Relaxed structures from a DFT study of As on Si's site next to C on O's site in SiO2 (P3221)

They can include metastable forms, forms that only their symmetry keeps from distorting, and reference structures, such as a clean host or a free molecule. Many lattices were held, and may come from another functional. Learned potentials proposed many of the starting structures, and made any amorphous part.

A supercell with the defect (1 As, 1 C, 95 O and 47 Si atoms, net moment 1 μB), relaxed in HSE06:
144
Lattice="-12.2981 4.2602 0 -2.4596 -12.7805 0 7.3788 4.2602 10.8321" pbc="T T T"
Si -8.543 -6.266 0.037
Si -3.649 -6.243 0.012
Si -6.1 -1.991 -0.001
C -2.34 -10.307 0.503
As -13.306 -7.39 0.451
O -7.031 -6.092 0.571
O -2.165 -6.051 0.61
O -9.522 -1.81 0.624
O -4.634 -1.747 0.609
O -7.121 2.529 0.619
O -11.921 -6.281 0.749
O -12.059 2.475 0.728
O -4.981 -9.942 0.793
O -2.207 -2.615 1.042
O -11.993 -2.509 1.115
O -4.762 1.61 1.082
O -9.566 1.822 1.059
O -4.603 -6.759 1.207
O -7.075 -2.463 1.197
O -9.401 -6.75 1.312
Si -3.756 -10.472 1.676
Si -3.602 -2.237 1.744
Si -6.079 -6.513 1.81
Si -1.138 -6.508 1.771
Si -8.549 -2.277 1.819
Si -10.964 2.009 1.817
Si -6.157 1.978 1.786
Si -10.878 -6.607 1.937
O -1.596 0.812 2.255
O -6.735 0.635 2.447
O -6.597 -7.852 2.535
O -1.612 -7.874 2.47
O -9.056 -3.656 2.473
O -4.152 -3.55 2.485
O -11.399 0.598 2.455
O -11.275 -7.997 2.665
O -3.393 -1.046 2.806
O -1.056 -5.352 2.894
O -6.039 -5.325 2.903
O -5.988 3.103 2.924
O -3.566 -9.565 2.99
O -10.914 -5.419 3.028
O -8.543 -1.16 2.985
O 1.476 -1.162 3.003
Si -2.474 0.111 3.438
Si -7.555 -8.542 3.633
Si -2.576 -8.469 3.61
Si -9.976 -4.271 3.649
Si -0.1 -4.253 3.575
Si -5.109 -4.21 3.596
Si -7.625 -0.006 3.624
Si -9.89 4.203 3.722
O -3.526 -7.312 4.183
O -1.009 -3.068 4.174
O 1.462 1.145 4.239
O -3.462 1.158 4.169
O -8.537 -7.444 4.29
O -10.92 -3.143 4.305
O -6.052 -3.092 4.266
O -8.567 1.114 4.29
O -1.491 -0.524 4.553
O -1.677 -9.138 4.769
O -9.026 -4.898 4.791
O -4.181 -4.851 4.751
O 0.772 -4.897 4.767
O -6.658 -0.598 4.769
O -4.214 3.571 4.813
O -9.082 3.571 4.969
Si -1.09 -1.903 5.286
Si -8.556 -6.3 5.428
Si 1.296 -6.26 5.439
Si -3.614 -6.224 5.358
Si -6.109 -1.964 5.416
Si -3.655 2.18 5.407
Si 1.308 2.258 5.404
Si -8.597 2.139 5.536
O -7.073 -6.105 6.015
O -2.143 -6.011 5.967
O -4.651 -1.674 6.027
O 0.324 -1.695 6.028
O -9.547 -1.754 6.079
O -2.23 2.44 6.105
O 2.733 2.517 6.107
O -7.152 2.243 6.222
O -2.164 -2.344 6.398
O -4.584 -6.797 6.509
O -4.667 1.578 6.525
O 0.267 1.725 6.513
O 0.291 -6.714 6.619
O -7.083 -2.462 6.599
O -7.1 6.032 6.61
O 2.673 -2.647 6.655
Si -3.59 -2.208 7.118
Si -6.037 -6.572 7.155
Si -1.205 -6.507 7.179
Si -8.542 -2.25 7.239
Si 1.227 -2.259 7.242
Si -1.165 1.953 7.211
Si -6.048 1.837 7.326
Si 3.746 2.021 7.26
O -4.04 -3.668 7.645
O -1.698 -7.901 7.815
O -4.058 4.833 7.831
O -9.031 -3.646 7.869
O 0.586 -3.592 7.867
O -1.623 0.568 7.891
O 3.229 0.648 7.922
O -6.475 0.523 8.185
O -5.943 -5.413 8.268
O -1.278 -5.369 8.318
O 3.782 -5.391 8.401
O -3.495 -1.182 8.356
O 1.357 -1.134 8.388
O -5.914 3.07 8.357
O -1.07 3.083 8.356
O 3.826 3.155 8.408
Si -4.954 -4.271 8.825
Si 2.341 -8.513 9.042
Si -0.361 -4.238 8.997
Si -2.594 -0.037 9.034
Si -4.997 4.227 8.99
Si -0.151 4.238 8.984
Si 2.274 0.007 9.055
Si 4.663 -4.298 9.173
O -5.823 -3.087 9.496
O 3.741 -3.056 9.633
O -3.54 1.126 9.626
O -5.921 5.39 9.611
O -1.098 5.361 9.631
O 1.473 -7.337 9.707
O -1.262 -3.098 9.681
O 1.31 1.13 9.688
O -4.035 -4.895 10.001
O 0.519 -4.923 10.146
O 3.196 -0.591 10.239
O -4.076 3.632 10.17
O 0.784 3.642 10.155
O 5.742 3.609 10.175
O -1.71 -0.619 10.257
O 5.232 -4.959 10.558
Si -1.155 6.523 10.742
Si 1.13 -6.235 10.825
Si -3.594 2.233 10.799
Si 6.229 2.205 10.8
